Relaxed structures: Pm-3m FeNi3(111) on R-3c Al2O3(0001)

1 cell of FeNi3(111) on 1 of Al2O3(0001), with [1-10] along [1-210]; the film is strained by −4.2% and −4.2% in the plane and +4.6% along its normal. The learned potential PET-MAD placed the film on the substrate, for up to three pairs of terminations. DFT then relaxed up to 6 Å on each side of the interface, with the rest of the substrate held and the rest of the film rigid, and the same atoms of each slab alone.

The interface (16 Al, 6 Fe, 18 Ni and 24 O atoms), relaxed in r2SCAN+rVV10:
64
Lattice="4.7491 0 0 -2.3745 4.1128 0 0 0 43.2" pbc="T T F"
Al 0.001 2.742 7.316
O 3.249 0.062 7.509
O 0.804 1.268 7.509
O 3.071 2.781 7.508
Al 2.375 1.37 8.392
Al 0 0 8.655
O 1.637 0.089 9.656
O 3.853 1.371 9.657
O 1.634 2.649 9.655
Al 0 2.741 10.53
Al 2.374 1.371 10.987
O 0.727 1.482 11.833
O -1.454 2.742 11.833
O 0.727 4.001 11.833
Al 0 0 12.671
Al 0 2.742 13.153
O 1.454 0 13.992
O -0.727 1.26 13.992
O 1.647 2.853 13.992
Al 2.374 1.371 14.829
Al 0 0 15.312
O 3.102 0.111 16.15
O 0.92 1.371 16.15
O 3.102 2.631 16.15
Al 0 2.742 16.988
Al 2.374 1.371 17.471
O -0.727 1.482 18.309
O 1.454 2.742 18.309
O -0.727 4.001 18.309
Al 2.379 4.104 19.141
Al 0 2.719 19.634
O 0.747 1.224 20.485
O 3.108 2.819 20.486
O 0.881 4.093 20.482
Al 2.376 1.347 21.454
Al 2.348 4.057 21.73
O 3.855 1.26 22.582
O 1.637 2.634 22.58
O 1.506 0.016 22.79
Al 0.01 2.619 23.162
Fe 1.132 0.214 24.84
Ni 2.297 2.269 25.321
Ni 3.506 0.181 25.368
Ni -0.074 2.24 25.475
Ni 2.266 0.817 27.331
Ni -0.075 0.811 27.391
Ni -1.288 2.89 27.394
Fe 1.114 2.89 27.401
Ni 1.083 1.488 29.447
Fe 3.454 1.488 29.401
Ni -0.107 3.547 29.441
Ni 2.271 3.547 29.471
Fe 1.074 0.119 31.504
Ni 3.448 0.119 31.504
Ni -0.113 2.176 31.504
Ni 2.261 2.176 31.504
Ni -0.113 0.805 33.62
Ni 2.261 0.805 33.62
Ni -1.301 2.861 33.62
Fe 1.074 2.861 33.62
Ni 1.074 1.49 35.737
Fe 3.448 1.49 35.737
Ni -0.113 3.547 35.737
Ni 2.261 3.547 35.737

The strained slab of Pm-3m FeNi3(111) alone (6 Fe and 18 Ni atoms), relaxed in r2SCAN+rVV10:
24
Lattice="4.7491 0 0 -2.3745 4.1128 0 0 0 24" pbc="T T F"
Fe 1.114 0.052 6.839
Ni 3.488 0.045 6.877
Ni -0.068 2.112 6.877
Ni 2.295 2.112 6.876
Ni -0.069 0.734 8.922
Ni 2.302 0.735 8.922
Ni -1.259 2.794 8.922
Fe 1.116 2.792 8.882
Ni 1.109 1.426 10.987
Fe 3.484 1.425 10.987
Ni -0.077 3.481 10.987
Ni 2.295 3.48 10.987
Fe 1.109 0.054 13.058
Ni 3.484 0.054 13.058
Ni -0.078 2.111 13.058
Ni 2.296 2.111 13.058
Ni -0.078 0.74 15.175
Ni 2.296 0.74 15.175
Ni -1.265 2.796 15.175
Fe 1.109 2.796 15.175
Ni 1.109 1.425 17.291
Fe 3.484 1.425 17.291
Ni -0.078 3.482 17.291
Ni 2.296 3.482 17.291
